Relaxed structures from a DFT study of these cases:
- solid Al2(C12H22N2Si2)(Me)4 (C12H22N2Si2 has SMILES C[Si](C)(C)[N-]c1ccccc1[N-][Si](C)(C)C); molecular crystal, 2 formula units per primitive cell
- gaseous Al2(C12H22N2Si2)(Me)4 (C12H22N2Si2 has SMILES C[Si](C)(C)[N-]c1ccccc1[N-][Si](C)(C)C); 2 formula units per primitive cell

They can include metastable forms, forms that only their symmetry keeps from distorting, and reference structures, such as a clean host or a free molecule. Many lattices were held, and may come from another functional.

The crystal (AlSiC8H17N), relaxed in rev-vdW-DF2 with the lattice free:
{"group": "P2/c", "cell": {"a": 9.734, "b": 10.01, "c": 13.172, "beta": 122.96}, "sites": [["Al", "4g", 0.1022, 0.3149, 0.2042], ["C", "4g", 0.0672, 0.1293, 0.8095], ["C", "4g", 0.07, 0.1118, 0.3103], ["C", "4g", 0.1368, 0.0089, 0.87], ["C", "4g", 0.1381, 0.4906, 0.7052], ["C", "4g", 0.2151, 0.2037, 0.1475], ["C", "4g", 0.2826, 0.189, 0.6214], ["C", "4g", 0.3256, 0.4575, 0.5268], ["C", "4g", 0.4842, 0.2066, 0.5016], ["H", "4g", 0.0601, 0.4453, 0.6145], ["H", "4g", 0.1196, 0.2238, 0.8566], ["H", "4g", 0.1202, 0.4315, 0.7675], ["H", "4g", 0.1533, 0.1824, 0.5933], ["H", "4g", 0.1625, 0.103, 0.1179], ["H", "4g", 0.2123, 0.2522, 0.071], ["H", "4g", 0.2189, 0.497, 0.0214], ["H", "4g", 0.2419, 0.0109, 0.9633], ["H", "4g", 0.2659, 0.4748, 0.7316], ["H", "4g", 0.3339, 0.0872, 0.6436], ["H", "4g", 0.3435, 0.4924, 0.9604], ["H", "4g", 0.3459, 0.1912, 0.2199], ["H", "4g", 0.3472, 0.248, 0.7055], ["H", "4g", 0.4051, 0.2031, 0.9061], ["H", "4g", 0.4338, 0.4792, 0.6179], ["H", "4g", 0.4616, 0.1049, 0.4637], ["H", "4g", 0.4886, 0.2707, 0.0534], ["N", "4g", 0.124, 0.2457, 0.356], ["Si", "4g", 0.304, 0.2721, 0.5025]]}

A free molecule (2 Al, 16 C, 34 H, 2 N and 2 Si atoms), relaxed in rev-vdW-DF2:
56
pbc="F F F"
H 2.419 3.989 1.504
H 0.718 3.578 3.273
H 2.569 2.49 -0.461
H -0.846 1.667 3.085
H -1.676 -2.003 -2.215
H -1.937 -0.593 -3.262
H -3.108 -0.974 -2.006
H -1.364 2.906 -0.526
H -2.896 2.204 -1.09
H -1.61 2.545 -2.247
H -0.486 -3.214 -1.078
H 0.113 -3.808 0.485
H 1.246 -3.521 -0.83
H 2.424 -0.347 2.14
H 3.063 -1.802 1.344
H 1.853 -1.96 2.616
H 2.393 1.856 -4.126
H 1.932 2.757 -2.663
H 0.69 1.921 -3.617
H 4.092 0.866 -1.04
H 4.421 0.026 -2.573
H 3.871 -0.891 -1.152
H 0.454 -1.133 -3.693
H 1.61 -2.155 -2.811
H 2.148 -1.226 -4.229
H -2.264 -1.546 4.322
H -0.941 -0.366 4.172
H -0.731 -2.017 3.556
H -3.086 1.562 2.572
H -4.297 0.273 2.761
H -3.878 0.874 1.141
H -3.332 -2 0.188
H -3.735 -2.602 1.813
H -2.183 -3.039 1.06
C 1.732 3.145 1.417
C 0.78 2.915 2.408
C 1.818 2.299 0.306
C -0.105 1.835 2.303
C 0.945 1.22 0.191
C -0.03 0.986 1.202
C -2.025 -0.962 -2.224
C -1.8 2.174 -1.223
C 0.333 -3.12 -0.353
C 2.146 -1.338 1.751
C 1.727 1.849 -3.248
C 3.747 0.057 -1.7
C 1.495 -1.198 -3.341
C -1.455 -1.193 3.661
C -3.464 0.627 2.132
C -2.914 -2.225 1.181
N 0.873 0.239 -0.867
N -0.845 -0.171 0.91
Al -1.136 0.328 -1.027
Al 0.719 -1.336 0.391
Si 1.97 0.263 -2.27
Si -2.156 -0.713 1.986

A free molecule (2 Al, 16 C, 34 H, 2 N and 2 Si atoms), relaxed in rev-vdW-DF2:
56
pbc="F F F"
H 4.248 2.306 -0.797
H 3.054 3.734 0.854
H 3.204 0.224 -1.637
H 0.805 3.093 1.668
H -2.838 -1.68 -0.911
H -2.732 -0.964 -2.533
H -3.602 -0.115 -1.261
H -1.817 2.438 -2.354
H -0.603 1.568 -3.292
H -0.094 2.606 -1.948
H -2.19 -2.48 0.872
H -1.482 -2.522 2.5
H -0.8 -3.526 1.226
H 2.524 -0.595 1.967
H 2.032 -2.26 2.356
H 1.396 -0.911 3.298
H 2.247 -0.34 -3.649
H 0.574 -0.771 -4.056
H 1.886 -1.933 -4.355
H 3.64 -1.987 -1.151
H 3.164 -3.504 -1.948
H 2.624 -3.159 -0.289
H -1.028 -2.835 -2.477
H -0.295 -3.715 -1.117
H 0.253 -4.032 -2.779
H -1.586 2.181 4.358
H 0.053 2.243 3.667
H -0.688 0.677 4.055
H -2.614 3.168 0.289
H -1.28 3.938 1.17
H -2.867 3.749 1.95
H -3.939 0.982 2.75
H -3.001 -0.498 2.445
H -3.715 0.397 1.086
C 3.258 2.019 -0.439
C 2.589 2.818 0.485
C 2.669 0.842 -0.915
C 1.318 2.457 0.946
C 1.406 0.469 -0.462
C 0.72 1.289 0.479
C -2.706 -0.733 -1.452
C -0.864 1.887 -2.267
C -1.241 -2.532 1.421
C 1.67 -1.22 2.273
C 1.52 -1.166 -3.653
C 2.815 -2.704 -1.275
C -0.082 -3.242 -2.088
C -0.895 1.684 3.657
C -2.141 3.262 1.28
C -3.219 0.51 2.062
N 0.637 -0.699 -0.823
N -0.576 0.75 0.823
Al -1.081 0.32 -1.089
Al 0.102 -1.13 1.081
Si 1.247 -1.929 -1.958
Si -1.679 1.571 1.954
